Relaxed point defects in Si3P4 (I-42m)

Each is one defect in a periodic cell, named by the atoms that it adds and removes. Nearby atoms may have rearranged, and its site needn't be the most stable one. Unless it was free, the lattice is the bulk crystal's, which may come from another functional.

One P vacancy (P31Si24, charge -3), loosely relaxed in r2SCAN:
55
Lattice="-10.2185 0 0 0 -10.2185 0 -5.1093 -5.1093 10.2275" pbc="T T T"
Si -2.512 -7.637 0.038
Si -7.611 -2.531 0.037
Si -2.554 -2.548 0.006
Si -7.827 -8.04 0.125
P -3.896 -9.001 1.193
P -6.445 -6.465 1.164
P -9.002 -3.889 1.189
P -3.907 -3.889 1.215
P -6.374 -1.151 1.248
P -1.199 -1.186 1.207
P -1.153 -6.37 1.274
Si -7.956 -9.816 2.294
Si -10.044 -7.876 2.497
Si -7.682 -5.172 2.545
Si -2.521 -5.13 2.536
Si -5.155 -2.526 2.517
Si -2.553 -10.214 2.584
Si -5.117 -7.651 2.57
Si -10.18 -2.527 2.58
P -3.802 -11.566 3.919
P -8.845 -11.478 3.851
P -11.591 -8.85 3.937
P -6.489 -8.814 3.884
P -8.889 -6.474 3.929
P -3.739 -6.46 3.92
P -6.464 -3.791 3.88
P -11.56 -3.746 3.904
Si -10.246 -10.249 5.076
Si -5.147 -10.172 5.066
Si -10.192 -5.094 5.096
Si -5.11 -5.126 5.092
P -11.556 -11.565 6.31
P -6.446 -11.551 6.3
P -8.893 -8.891 6.293
P -3.792 -8.877 6.3
P -6.459 -6.46 6.322
P -11.545 -6.444 6.282
P -3.784 -3.778 6.309
P -8.822 -3.73 6.275
Si -10.192 -12.782 7.654
Si -5.079 -12.737 7.695
Si -12.776 -10.236 7.692
Si -7.658 -10.216 7.677
Si -10.212 -7.661 7.669
Si -5.099 -7.658 7.692
Si -12.733 -5.1 7.672
Si -7.641 -5.083 7.69
P -11.383 -14.128 8.999
P -11.411 -9.005 9.033
P -9.016 -6.298 9.047
P -6.281 -14.098 9.059
P -14.016 -11.513 9.071
P -9.004 -11.421 9.05
P -6.307 -9.017 9.059
P -14.087 -6.297 9.056

One P vacancy (P31Si24, charge +1), loosely relaxed in r2SCAN:
55
Lattice="-10.2185 0 0 0 -10.2185 0 -5.1093 -5.1093 10.2275" pbc="T T T"
Si -7.656 -2.538 -0.001
P -3.903 -9.014 1.176
P -6.351 -6.359 1.196
P -1.173 -6.339 1.183
P -9.017 -3.896 1.173
P -3.916 -3.914 1.186
P -6.34 -1.16 1.186
P -1.19 -1.186 1.175
Si -7.745 -10.123 2.5
Si -10.136 -7.733 2.516
Si -10.219 -2.563 2.55
Si -2.566 -10.22 2.551
Si -5.086 -7.671 2.561
Si -7.676 -5.089 2.559
Si -2.535 -5.134 2.557
Si -5.126 -2.532 2.557
P -3.749 -11.58 3.932
P -8.877 -11.505 3.884
P -11.512 -8.881 3.887
P -6.485 -8.827 3.899
P -8.828 -6.495 3.903
P -3.748 -6.472 3.936
P -11.571 -3.757 3.928
P -6.479 -3.741 3.93
Si -5.131 -10.219 5.074
Si -10.221 -5.139 5.101
Si -5.11 -5.105 5.104
Si -10.228 -10.236 5.165
P -11.596 -11.584 6.33
P -6.471 -11.564 6.297
P -8.87 -8.866 6.31
P -3.746 -8.868 6.281
P -11.574 -6.48 6.301
P -6.464 -6.457 6.294
P -8.902 -3.79 6.325
P -3.759 -3.751 6.291
Si -10.236 -12.779 7.698
Si -5.116 -12.778 7.661
Si -12.785 -10.216 7.688
Si -7.66 -10.215 7.676
Si -10.221 -7.668 7.682
Si -5.102 -7.636 7.672
Si -12.772 -5.104 7.661
Si -7.644 -5.109 7.682
P -9.018 -11.418 9.049
P -6.285 -9.029 9.036
P -9.021 -6.302 9.039
P -11.409 -14.186 9.069
P -6.281 -14.129 9.058
P -14.16 -11.425 9.061
P -11.415 -9.027 9.058
P -14.125 -6.279 9.051
Si -12.77 -12.784 10.201
Si -7.647 -12.776 10.224
Si -7.657 -7.668 10.203

One P vacancy (P31Si24, charge -1), relaxed in r2SCAN:
55
Lattice="-10.2185 0 0 0 -10.2185 0 -5.1093 -5.1093 10.2275" pbc="T T T"
Si -8.024 -8.028 0.572
P -1.266 -6.218 1.134
P -6.217 -1.254 1.14
P -3.912 -8.976 1.186
P -6.472 -6.479 1.221
P -8.983 -3.898 1.184
P -3.936 -3.926 1.221
P -1.212 -1.219 1.162
Si -10.058 -7.571 2.247
Si -7.57 -10.05 2.27
Si -2.526 -10.18 2.523
Si -10.169 -2.523 2.538
Si -5.082 -7.639 2.595
Si -7.642 -5.086 2.581
Si -2.553 -5.091 2.577
Si -5.088 -2.548 2.58
P -11.426 -8.79 3.721
P -8.778 -11.432 3.753
P -3.707 -11.547 3.923
P -6.439 -8.87 3.884
P -8.877 -6.453 3.863
P -11.544 -3.717 3.915
P -3.726 -6.453 3.966
P -6.45 -3.737 3.953
Si -10.177 -10.18 5.024
Si -5.107 -10.226 5.093
Si -10.229 -5.122 5.103
Si -5.096 -5.101 5.129
P -6.458 -11.584 6.289
P -11.552 -11.539 6.261
P -3.76 -8.914 6.339
P -8.862 -8.85 6.282
P -11.587 -6.464 6.295
P -6.453 -6.45 6.317
P -3.771 -3.758 6.333
P -8.936 -3.767 6.36
Si -7.677 -10.232 7.646
Si -10.331 -12.792 7.73
Si -5.105 -12.753 7.71
Si -12.796 -10.307 7.726
Si -10.232 -7.675 7.661
Si -5.111 -7.667 7.691
Si -12.761 -5.102 7.701
Si -7.656 -5.1 7.693
P -9.059 -11.413 9.016
P -11.411 -9.059 9.029
P -6.314 -9.046 9.035
P -9.022 -6.313 9.037
P -11.549 -14.134 9.147
P -6.309 -14.107 9.074
P -14.098 -11.545 9.137
P -14.108 -6.313 9.061
Si -7.688 -12.733 10.211
Si -12.727 -7.684 10.214
Si -7.682 -7.698 10.212

One P vacancy (P31Si24, charge -2, atomic moments summing to 0.5 μB), loosely relaxed in r2SCAN:
55
Lattice="-10.2185 0 0 0 -10.2185 0 -5.1093 -5.1093 10.2275" pbc="T T T"
Si -2.522 -7.635 0.034
Si -2.561 -2.56 0
Si -7.616 -2.549 0.021
Si -7.735 -8.027 0.178
P -3.9 -8.995 1.193
P -6.415 -6.436 1.177
P -9.006 -3.899 1.178
P -3.916 -3.895 1.219
P -6.343 -1.18 1.215
P -1.206 -1.191 1.192
P -1.167 -6.35 1.263
Si -7.867 -9.816 2.226
Si -10.093 -7.83 2.515
Si -5.151 -2.534 2.539
Si -2.557 -10.212 2.576
Si -5.09 -7.637 2.575
Si -7.693 -5.158 2.554
Si -2.522 -5.113 2.553
Si -10.173 -2.521 2.554
P -8.83 -11.398 3.769
P -3.793 -11.561 3.923
P -11.622 -8.839 3.945
P -6.497 -8.8 3.86
P -8.89 -6.467 3.937
P -3.728 -6.451 3.939
P -6.48 -3.787 3.898
P -11.551 -3.72 3.911
Si -10.246 -10.227 5.067
Si -5.159 -10.181 5.061
Si -10.196 -5.084 5.103
Si -5.114 -5.121 5.101
P -11.554 -11.577 6.304
P -6.45 -11.563 6.305
P -8.89 -8.888 6.293
P -3.791 -8.892 6.324
P -11.552 -6.451 6.268
P -6.46 -6.465 6.32
P -3.779 -3.774 6.306
P -8.848 -3.73 6.308
Si -10.211 -12.777 7.682
Si -5.085 -12.759 7.696
Si -12.784 -10.27 7.702
Si -7.664 -10.223 7.672
Si -10.221 -7.663 7.66
Si -5.107 -7.66 7.701
Si -12.744 -5.116 7.658
Si -7.642 -5.091 7.688
P -11.378 -14.178 9.012
P -11.416 -9.023 9.026
P -9.016 -6.305 9.039
P -6.289 -14.105 9.065
P -14.025 -11.56 9.108
P -9.011 -11.411 9.058
P -6.311 -9.032 9.058
P -14.089 -6.3 9.054

One Si vacancy (P32Si23, charge -4), loosely relaxed in r2SCAN:
55
Lattice="-10.2185 0 0 0 -10.2185 0 -5.1093 -5.1093 10.2275" pbc="T T T"
Si -2.563 -2.571 0.01
Si -7.653 -2.537 0.02
Si -7.681 -7.754 0.076
Si -2.525 -7.568 0.082
P -9.047 -8.982 1.226
P -3.898 -8.998 1.205
P -6.34 -6.317 1.218
P -8.992 -3.893 1.193
P -3.905 -3.898 1.215
P -6.303 -1.211 1.215
P -1.228 -1.19 1.173
P -1.161 -6.372 1.262
Si -7.715 -10.155 2.461
Si -2.492 -5.165 2.469
Si -10.214 -2.536 2.525
Si -2.542 -10.201 2.627
Si -5.103 -7.653 2.568
Si -7.717 -5.152 2.643
Si -5.123 -2.571 2.553
P -3.764 -11.613 3.89
P -8.89 -11.52 3.88
P -6.465 -8.87 3.904
P -8.899 -6.48 3.861
P -3.745 -6.444 3.917
P -11.55 -3.762 3.878
P -6.469 -3.745 3.911
P -11.699 -8.875 3.978
Si -10.336 -10.204 5.028
Si -10.103 -5.106 5.018
Si -5.077 -10.205 5.06
Si -5.123 -5.115 5.083
P -11.546 -11.588 6.322
P -6.419 -11.518 6.31
P -8.917 -8.901 6.264
P -3.742 -8.847 6.281
P -6.459 -6.459 6.309
P -11.514 -6.395 6.271
P -3.79 -3.771 6.312
P -8.867 -3.727 6.315
Si -10.219 -7.657 7.63
Si -10.214 -12.782 7.688
Si -5.113 -12.765 7.699
Si -12.76 -10.224 7.657
Si -7.694 -10.212 7.67
Si -5.109 -7.678 7.68
Si -12.753 -5.104 7.667
Si -7.653 -5.081 7.663
P -11.409 -14.136 9.038
P -14.082 -11.444 9.048
P -9.022 -11.432 9.036
P -11.419 -8.99 9.026
P -6.328 -9.028 9.047
P -14.123 -6.306 9.039
P -9.002 -6.322 9.013
P -6.337 -14.091 9.063

One Si vacancy (P32Si23, charge -2), loosely relaxed in r2SCAN:
55
Lattice="-10.2185 0 0 0 -10.2185 0 -5.1093 -5.1093 10.2275" pbc="T T T"
Si -2.518 -7.701 0.037
Si -2.569 -2.557 0
Si -7.688 -2.533 0.06
P -8.994 -8.983 1.189
P -3.9 -9.038 1.174
P -6.314 -6.304 1.208
P -1.183 -6.318 1.176
P -9.051 -3.936 1.163
P -3.916 -3.904 1.209
P -6.286 -1.17 1.162
P -1.235 -1.224 1.189
Si -7.707 -10.295 2.557
Si -2.496 -10.158 2.601
Si -10.281 -7.724 2.601
Si -5.107 -7.686 2.558
Si -7.694 -5.113 2.568
Si -2.534 -5.111 2.559
Si -10.146 -2.515 2.558
Si -5.108 -2.525 2.568
P -3.736 -11.55 3.936
P -8.937 -11.502 3.885
P -11.452 -8.986 3.943
P -6.491 -8.888 3.908
P -8.888 -6.484 3.935
P -3.725 -6.493 3.922
P -11.552 -3.727 3.911
P -6.488 -3.733 3.933
Si -5.116 -10.214 5.102
Si -10.223 -5.103 5.101
Si -5.098 -5.12 5.059
P -6.475 -11.565 6.293
P -11.029 -11.01 6.31
P -9.423 -9.407 6.305
P -3.766 -8.856 6.299
P -11.583 -6.451 6.299
P -6.46 -6.466 6.295
P -3.755 -3.756 6.296
P -8.874 -3.745 6.295
Si -7.667 -5.106 7.65
Si -5.116 -12.769 7.65
Si -10.183 -12.694 7.672
Si -7.742 -10.254 7.67
Si -12.704 -10.163 7.666
Si -10.275 -7.735 7.663
Si -5.113 -7.671 7.674
Si -12.769 -5.106 7.673
P -11.41 -14.076 9.003
P -6.292 -14.146 9.034
P -14.08 -11.416 8.969
P -6.363 -9.027 9.005
P -9.021 -6.359 8.968
P -14.138 -6.3 9.046
P -8.972 -11.465 9.106
P -11.46 -8.977 9.113
Si -12.771 -12.76 10.226

One Si vacancy (P32Si23, charge -3, atomic moments summing to 0.5 μB), relaxed in r2SCAN:
55
Lattice="-10.2185 0 0 0 -10.2185 0 -5.1093 -5.1093 10.2275" pbc="T T T"
Si -7.667 -2.545 0.026
Si -7.673 -7.738 0.059
Si -2.531 -7.598 0.056
P -9.008 -9.078 1.129
P -3.943 -8.996 1.175
P -6.366 -6.301 1.23
P -9.023 -3.897 1.208
P -3.874 -3.935 1.191
P -6.285 -1.238 1.212
P -1.24 -1.185 1.175
P -1.141 -6.636 1.492
Si -7.688 -10.179 2.457
Si -2.484 -5.174 2.509
Si -5.081 -2.595 2.543
Si -10.224 -2.524 2.543
Si -2.571 -10.19 2.582
Si -5.123 -7.645 2.565
Si -7.731 -5.135 2.652
P -3.749 -11.602 3.903
P -8.883 -11.514 3.888
P -6.478 -8.871 3.903
P -11.669 -8.799 3.87
P -8.883 -6.464 3.912
P -3.759 -6.45 3.929
P -11.558 -3.751 3.898
P -6.451 -3.733 3.905
Si -10.31 -10.155 5.003
Si -10.119 -5.093 5.047
Si -5.102 -10.222 5.058
Si -5.126 -5.11 5.097
P -11.543 -11.552 6.292
P -6.443 -11.529 6.309
P -8.912 -8.859 6.262
P -3.753 -8.875 6.273
P -6.457 -6.471 6.309
P -11.538 -6.386 6.286
P -3.785 -3.76 6.314
P -8.855 -3.721 6.308
Si -10.24 -7.653 7.641
Si -5.113 -12.762 7.693
Si -10.188 -12.739 7.666
Si -12.771 -10.23 7.658
Si -7.692 -10.191 7.654
Si -5.077 -7.662 7.672
Si -12.754 -5.082 7.685
Si -7.661 -5.09 7.661
P -11.388 -14.084 9.019
P -6.332 -14.101 9.048
P -9.009 -11.392 9.043
P -11.44 -8.996 9.029
P -6.319 -9.023 9.027
P -9.017 -6.317 9.018
P -14.098 -11.44 9.055
P -14.131 -6.289 9.061
Si -7.669 -7.674 10.223

One interstitial P atom (P33Si24, charge +1), loosely relaxed in r2SCAN:
57
Lattice="-10.2185 0 0 0 -10.2185 0 -5.1093 -5.1093 10.2275" pbc="T T T"
Si -7.656 -7.652 0.049
Si -2.628 -2.514 0.129
P -3.998 -9.051 1.195
P -9.021 -9.016 1.167
P -6.328 -6.277 1.206
P -9.046 -3.882 1.206
P -3.972 -3.911 1.224
P -6.315 -1.211 1.174
P -1.222 -1.174 1.222
P -1.431 -6.434 1.345
Si -7.649 -10.21 2.552
Si -2.603 -10.194 2.575
Si -10.137 -7.698 2.619
Si -5.125 -7.646 2.574
Si -7.69 -5.09 2.582
Si -10.227 -2.526 2.601
Si -5.16 -2.541 2.6
Si -2.647 -4.981 2.699
P -3.773 -11.565 3.947
P -8.849 -11.536 3.928
P -11.616 -8.801 3.93
P -6.502 -8.826 3.946
P -3.774 -6.458 3.973
P -8.861 -6.44 3.97
P -11.59 -3.674 4.008
P -6.533 -3.725 3.974
Si -10.231 -10.192 5.067
Si -5.123 -10.194 5.099
Si -10.243 -5.1 5.14
Si -5.159 -5.111 5.115
P -11.595 -11.578 6.191
P -6.479 -11.524 6.299
P -3.719 -8.867 6.256
P -8.921 -8.849 6.291
P -6.455 -6.493 6.307
P -11.596 -6.437 6.333
P -8.878 -3.768 6.315
P -3.803 -3.758 6.293
Si -10.284 -12.782 7.624
Si -12.692 -10.19 7.599
Si -4.98 -7.609 7.633
Si -5.167 -12.793 7.651
Si -7.788 -10.265 7.651
Si -10.247 -7.663 7.694
Si -12.821 -5.088 7.684
Si -7.666 -5.138 7.679
P -11.479 -14.097 9.013
P -14.046 -11.411 8.959
P -9.138 -11.43 9.025
P -6.466 -8.903 8.965
P -6.334 -14.159 9.058
P -11.428 -9.012 9.057
P -14.155 -6.259 9.074
P -9.031 -6.322 9.05
P -6.024 -10.909 9.651
Si -7.799 -12.844 10.143
Si -12.791 -7.661 10.22

One interstitial P atom (P33Si24, charge +3), loosely relaxed in r2SCAN:
57
Lattice="-10.2185 0 0 0 -10.2185 0 -5.1093 -5.1093 10.2275" pbc="T T T"
Si -2.658 -2.454 0.084
P -0.679 -4.435 0.693
P -9.021 -9.028 1.16
P -3.878 -8.969 1.197
P -6.302 -6.309 1.162
P -3.974 -3.903 1.196
P -6.363 -1.236 1.196
P -1.209 -1.137 1.197
P -1.352 -6.431 1.321
P -8.902 -3.761 1.322
Si -7.684 -10.217 2.555
Si -2.56 -10.185 2.579
Si -10.121 -7.728 2.619
Si -5.115 -7.648 2.556
Si -7.604 -5.21 2.619
Si -5.147 -2.553 2.578
Si -2.662 -5.047 2.651
Si -10.286 -2.451 2.651
P -3.753 -11.58 3.92
P -6.472 -8.861 3.901
P -8.857 -11.537 3.971
P -11.598 -8.815 3.959
P -8.837 -6.494 3.983
P -3.796 -6.474 3.973
P -11.58 -3.752 3.976
P -6.515 -3.734 3.96
Si -10.219 -10.184 5.135
Si -5.114 -10.219 5.081
Si -10.216 -5.118 5.145
Si -5.148 -5.112 5.138
P -11.57 -11.569 6.274
P -6.448 -11.597 6.267
P -3.735 -8.884 6.267
P -8.84 -8.835 6.307
P -11.58 -6.475 6.301
P -6.498 -6.492 6.306
P -8.858 -3.752 6.299
P -3.761 -3.761 6.277
Si -5.1 -12.79 7.647
Si -7.713 -10.317 7.6
Si -12.761 -10.233 7.647
Si -5.016 -7.619 7.6
Si -10.237 -12.791 7.654
Si -10.216 -7.656 7.683
Si -12.758 -5.094 7.656
Si -7.676 -5.115 7.682
P -6.454 -8.879 8.941
P -6.263 -14.166 9.028
P -11.404 -14.143 9.048
P -14.123 -11.428 9.016
P -9.063 -11.407 9.034
P -11.385 -9.07 9.028
P -14.143 -6.269 9.033
P -9.083 -6.249 9.056
Si -7.689 -12.826 10.092
Si -12.725 -7.643 10.092
Si -12.765 -12.783 10.214

One interstitial P atom (P33Si24, charge -1), loosely relaxed in r2SCAN:
57
Lattice="-10.2185 0 0 0 -10.2185 0 -5.1093 -5.1093 10.2275" pbc="T T T"
Si -2.575 -7.624 0.016
Si -7.611 -2.567 0.017
P -8.998 -8.988 1.224
P -6.322 -6.293 1.205
P -8.977 -3.909 1.209
P -3.878 -3.856 1.195
P -6.267 -1.203 1.208
P -1.193 -1.175 1.225
P -3.805 -9.048 1.293
P -1.141 -6.386 1.278
Si -7.632 -10.212 2.554
Si -5.07 -7.665 2.561
Si -7.66 -5.111 2.634
Si -2.509 -5.111 2.552
Si -10.186 -2.542 2.553
Si -5.064 -2.521 2.633
Si -2.507 -10.234 2.67
Si -10.161 -7.673 2.665
P -8.821 -11.574 3.928
P -6.445 -8.836 3.923
P -3.738 -6.434 3.925
P -11.559 -3.737 3.918
P -3.699 -11.57 4.024
P -11.532 -8.861 4.015
P -8.826 -6.479 4.02
P -6.469 -3.708 3.966
Si -10.164 -10.228 5.131
Si -5.057 -10.175 5.094
Si -10.222 -5.123 5.094
Si -5.094 -5.076 5.095
P -11.624 -11.546 6.226
P -6.44 -11.525 6.237
P -8.848 -8.766 6.225
P -8.866 -3.742 6.231
P -3.737 -8.834 6.306
P -11.564 -6.438 6.312
P -6.406 -6.412 6.321
P -3.764 -3.76 6.326
Si -10.415 -12.943 7.519
Si -7.445 -9.966 7.521
Si -5.117 -12.724 7.664
Si -12.758 -10.202 7.662
Si -10.194 -7.639 7.663
Si -5.011 -7.547 7.684
Si -12.84 -5.154 7.687
Si -7.668 -5.065 7.657
P -11.506 -14.222 9.02
P -6.35 -14.049 9.01
P -14.121 -11.384 9.045
P -11.368 -9.028 9.027
P -6.156 -8.881 9.018
P -9.009 -6.274 9.042
P -14.109 -6.278 9.111
P -9.745 -12.113 9.388
P -8.267 -10.624 9.389
Si -12.771 -12.779 10.212
Si -7.61 -7.623 10.205

One interstitial P atom (P33Si24, charge +2, atomic moments summing to 0.3 μB), loosely relaxed in r2SCAN:
57
Lattice="-10.2185 0 0 0 -10.2185 0 -5.1093 -5.1093 10.2275" pbc="T T T"
Si -7.678 -2.538 0.009
Si -7.647 -7.675 0.101
Si -2.63 -2.509 0.138
P -9.037 -9.029 1.194
P -3.993 -9.043 1.182
P -6.323 -6.272 1.211
P -9.042 -3.88 1.207
P -3.98 -3.907 1.225
P -6.323 -1.188 1.192
P -1.219 -1.17 1.218
P -1.408 -6.414 1.329
Si -7.664 -10.216 2.58
Si -2.604 -10.19 2.563
Si -10.144 -7.687 2.622
Si -5.123 -7.651 2.566
Si -7.688 -5.084 2.586
Si -10.231 -2.526 2.593
Si -5.159 -2.527 2.599
Si -2.647 -4.982 2.687
P -8.865 -11.557 3.946
P -3.764 -11.563 3.946
P -11.625 -8.801 3.923
P -6.499 -8.824 3.948
P -3.767 -6.475 3.963
P -8.857 -6.439 3.971
P -11.587 -3.68 3.995
P -6.52 -3.726 3.969
Si -10.254 -10.196 5.073
Si -5.122 -10.193 5.095
Si -10.242 -5.096 5.142
Si -5.158 -5.127 5.102
P -11.619 -11.562 6.239
P -6.474 -11.53 6.288
P -8.928 -8.851 6.278
P -3.745 -8.847 6.276
P -6.485 -6.488 6.306
P -11.598 -6.439 6.329
P -8.885 -3.753 6.323
P -3.795 -3.776 6.268
Si -10.283 -12.765 7.643
Si -5.18 -12.835 7.613
Si -7.786 -10.261 7.625
Si -12.705 -10.144 7.619
Si -5.02 -7.596 7.638
Si -10.254 -7.667 7.684
Si -12.821 -5.096 7.678
Si -7.682 -5.129 7.681
P -14.026 -11.495 8.925
P -11.486 -14.091 9.019
P -9.128 -11.409 9.034
P -6.473 -8.903 8.96
P -9.034 -6.338 9.041
P -6.331 -14.166 9.053
P -11.421 -9.007 9.077
P -14.16 -6.265 9.078
P -5.879 -10.916 9.608
Si -7.783 -12.832 10.145

One interstitial Si atom (P32Si25, charge +4), relaxed in r2SCAN:
57
Lattice="-10.2185 0 0 0 -10.2185 0 -5.1093 -5.1093 10.2275" pbc="T T T"
Si -0.017 -5.095 0.003
Si -7.608 -7.723 0.123
Si -2.648 -2.464 0.118
P -9.044 -9.046 1.204
P -3.91 -8.975 1.207
P -6.286 -6.287 1.205
P -3.977 -3.894 1.199
P -6.358 -1.205 1.205
P -1.219 -1.135 1.201
P -1.325 -6.4 1.306
P -8.93 -3.787 1.307
Si -7.683 -10.227 2.59
Si -2.583 -10.183 2.59
Si -10.143 -7.713 2.645
Si -5.103 -7.646 2.59
Si -7.62 -5.189 2.646
Si -2.643 -5.004 2.639
Si -10.329 -2.471 2.64
Si -5.148 -2.531 2.588
P -3.76 -11.572 3.945
P -6.493 -8.836 3.936
P -8.867 -11.592 3.967
P -11.609 -8.819 3.962
P -8.858 -6.475 4.004
P -3.739 -6.464 3.969
P -11.614 -3.72 3.991
P -6.512 -3.722 3.962
Si -10.239 -10.205 5.121
Si -5.128 -10.204 5.091
Si -5.126 -5.091 5.123
Si -10.237 -5.096 5.154
P -11.612 -11.561 6.297
P -6.494 -11.554 6.278
P -8.875 -8.834 6.292
P -3.776 -8.84 6.277
P -6.497 -6.455 6.292
P -11.606 -6.448 6.317
P -8.884 -3.727 6.314
P -3.772 -3.717 6.299
Si -5.216 -12.821 7.624
Si -7.753 -10.273 7.62
Si -12.728 -10.118 7.622
Si -5.057 -7.579 7.617
Si -10.253 -12.759 7.675
Si -10.236 -7.646 7.672
Si -12.793 -5.078 7.676
Si -7.687 -5.095 7.671
P -14.021 -11.529 8.961
P -6.457 -8.874 8.962
P -9.049 -6.282 9.042
P -6.307 -14.164 9.065
P -11.426 -14.124 9.056
P -9.088 -11.38 9.058
P -11.386 -9.026 9.064
P -14.17 -6.245 9.057
Si -7.73 -12.805 10.133
Si -12.745 -7.604 10.132

P in place of one Si atom (P65Si47, charge +1), relaxed in r2SCAN:
112
Lattice="10.2185 10.2185 0 -10.2185 10.2185 0 0 10.2185 10.2275" pbc="T T T"
Si -2.547 2.548 0.001
Si 2.554 2.561 0.004
Si -2.547 7.672 0
Si 7.668 7.674 0.007
P -1.186 3.899 1.192
P -3.888 6.312 1.19
P 1.213 6.316 1.187
P -6.307 9.018 1.193
P -1.179 9.026 1.169
P 3.924 9.028 1.167
P -9.006 11.418 1.209
P -3.89 11.419 1.188
P 1.21 11.414 1.19
P 6.343 11.418 1.217
P -6.293 14.134 1.173
P -1.179 14.13 1.169
P 3.924 14.123 1.169
P -3.89 16.535 1.195
P 1.218 16.547 1.217
P -1.174 19.249 1.192
Si 2.564 5.112 2.548
Si 5.094 7.655 2.549
Si -5.109 12.769 2.546
Si -2.548 15.316 2.549
Si -2.542 5.109 2.56
Si -0.008 7.659 2.552
Si -7.647 10.235 2.572
Si -2.545 10.212 2.551
Si 2.559 10.21 2.553
Si -10.205 12.775 2.572
Si -0.01 12.761 2.552
Si 5.093 12.757 2.559
Si 2.56 15.308 2.557
Si -0.029 17.868 2.576
Si 5.11 17.874 2.557
Si -2.553 20.408 2.579
P -1.372 6.477 3.94
P -3.763 8.865 3.915
P 1.336 8.867 3.914
P -6.463 11.586 3.943
P -1.372 11.574 3.936
P 3.727 11.575 3.941
P -8.87 13.993 3.923
P -3.77 13.976 3.913
P 1.337 13.964 3.917
P 6.445 13.975 3.906
P -6.482 16.687 3.936
P -1.38 16.67 3.948
P 3.744 16.676 3.927
P -3.786 19.073 3.929
P 1.329 19.095 3.968
P -1.365 21.79 3.989
Si 0 5.126 5.113
Si -5.095 10.222 5.112
Si 0.001 10.224 5.113
Si 5.097 10.222 5.115
Si -5.112 15.33 5.104
Si 0 15.318 5.114
Si 5.112 15.33 5.124
P -0.001 20.442 5.112
P 1.363 21.788 6.238
P -1.335 8.868 6.313
P -3.729 11.577 6.289
P 1.371 11.574 6.293
P -6.447 13.975 6.32
P -1.338 13.966 6.311
P 3.77 13.976 6.313
P -8.847 16.694 6.287
P -3.745 16.677 6.301
P 1.38 16.671 6.28
P 6.482 16.688 6.292
P -6.455 19.084 6.31
P -1.328 19.096 6.258
P 3.786 19.074 6.297
P -3.756 21.804 6.286
P -1.348 24.211 6.303
Si 2.552 20.406 7.648
Si -5.096 12.759 7.67
Si 0.01 12.763 7.675
Si -2.561 15.308 7.671
Si 2.548 15.315 7.678
Si 7.654 15.33 7.679
Si -10.211 17.878 7.674
Si -5.112 17.875 7.67
Si 0.029 17.868 7.652
Si 5.123 17.875 7.678
Si -7.673 20.429 7.675
Si 7.658 20.427 7.674
Si -2.572 20.451 7.656
Si -5.11 22.989 7.681
Si -0.015 22.993 7.655
Si 2.542 25.544 7.668
P -1.21 11.413 9.034
P -6.331 16.529 9.037
P -1.217 16.545 9.009
P 3.89 16.534 9.032
P -3.913 19.236 9.035
P 1.174 19.248 9.038
P -6.33 21.638 9.039
P -1.213 21.635 9.019
P 3.874 21.634 9.009
P 1.184 24.335 9.035
P -1.213 26.753 9.039
P -3.924 14.123 9.06
P 1.179 14.13 9.059
P -9.041 19.245 9.058
P 6.294 19.245 9.06
P -3.926 24.352 9.055
Si -7.671 17.891 10.226
Si 2.552 17.892 10.222
Si -2.554 22.998 10.224
Si 2.548 22.986 10.225
